Relaxed surfaces of Hf2Sb2H (P-4m2)

Miller indices refer to the conventional cell with roughly a = 3.9 Å, c = 6.1 Å. A slab's termination, or an adsorbate's site, needn't be the most stable one. Unless it was free, the lattice is the bulk crystal's, which may come from another functional.

A (001) slab (2 H, 4 Hf and 4 Sb atoms), relaxed in RPBE:
10
Lattice="3.7963 0 0 0 3.7963 0 0 0 26.3103" pbc="T T F"
Sb 0 1.898 7.453
Hf 1.898 0 8.781
H 0 0 9.712
Hf 0 1.898 10.605
Sb 1.898 0 11.944
Sb 0 1.898 14.366
Hf 1.898 0 15.705
H 0 0 16.599
Hf 0 1.898 17.529
Sb 1.898 0 18.857

A (001) slab with O added as an adsorbate (8 H, 16 Hf, 1 O and 16 Sb atoms), relaxed in RPBE with the first 20 atoms held:
41
Lattice="7.5925 0 0 0 7.5925 0 0 0 26.3103" pbc="T T F"
Sb 0 1.898 6.203
Sb 3.796 1.898 6.203
Sb 0 5.694 6.203
Sb 3.796 5.694 6.203
Hf 1.898 0 7.531
Hf 5.694 0 7.531
Hf 1.898 3.796 7.531
Hf 5.694 3.796 7.531
H 0 0 8.462
H 3.796 0 8.462
H 0 3.796 8.462
H 3.796 3.796 8.462
Hf 0 1.898 9.355
Hf 3.796 1.898 9.355
Hf 0 5.694 9.355
Hf 3.796 5.694 9.355
Sb 1.898 0 10.694
Sb 5.694 0 10.694
Sb 1.898 3.796 10.694
Sb 5.694 3.796 10.694
Sb 0.014 1.898 13.146
Sb 3.782 1.898 13.146
Sb 0.046 5.694 13.139
Sb 3.751 5.694 13.139
Hf 5.694 3.833 14.205
Hf 5.694 7.556 14.205
Hf 1.898 3.801 14.267
Hf 1.898 7.588 14.267
H 4.582 3.822 15.812
H 6.807 3.822 15.812
H 4.582 7.567 15.812
H 6.807 7.567 15.812
Hf 4.045 1.898 16.274
Hf 7.344 1.898 16.274
Hf 3.933 5.694 16.329
Hf 7.456 5.694 16.329
Sb 1.898 0.068 17.262
Sb 1.898 3.728 17.262
O 5.694 1.898 17.354
Sb 5.694 4.355 18.546
Sb 5.694 7.034 18.546

A (001) slab (8 H, 16 Hf and 16 Sb atoms), relaxed in RPBE with the first 20 atoms held:
40
Lattice="7.5925 0 0 0 7.5925 0 0 0 26.3103" pbc="T T F"
Sb 0 1.898 6.203
Sb 3.796 1.898 6.203
Sb 0 5.694 6.203
Sb 3.796 5.694 6.203
Hf 1.898 0 7.531
Hf 5.694 0 7.531
Hf 1.898 3.796 7.531
Hf 5.694 3.796 7.531
H 0 0 8.462
H 3.796 0 8.462
H 0 3.796 8.462
H 3.796 3.796 8.462
Hf 0 1.898 9.355
Hf 3.796 1.898 9.355
Hf 0 5.694 9.355
Hf 3.796 5.694 9.355
Sb 1.898 0 10.694
Sb 5.694 0 10.694
Sb 1.898 3.796 10.694
Sb 5.694 3.796 10.694
Sb 0 1.898 13.136
Sb 3.796 1.898 13.136
Sb 0 5.694 13.136
Sb 3.796 5.694 13.136
Hf 1.898 0 14.477
Hf 5.694 0 14.477
Hf 1.898 3.796 14.477
Hf 5.694 3.796 14.477
H 0 0 15.369
H 3.796 0 15.369
H 0 3.796 15.369
H 3.796 3.796 15.369
Hf 0 1.898 16.294
Hf 3.796 1.898 16.294
Hf 0 5.694 16.294
Hf 3.796 5.694 16.294
Sb 1.898 0 17.624
Sb 5.694 0 17.624
Sb 1.898 3.796 17.624
Sb 5.694 3.796 17.624
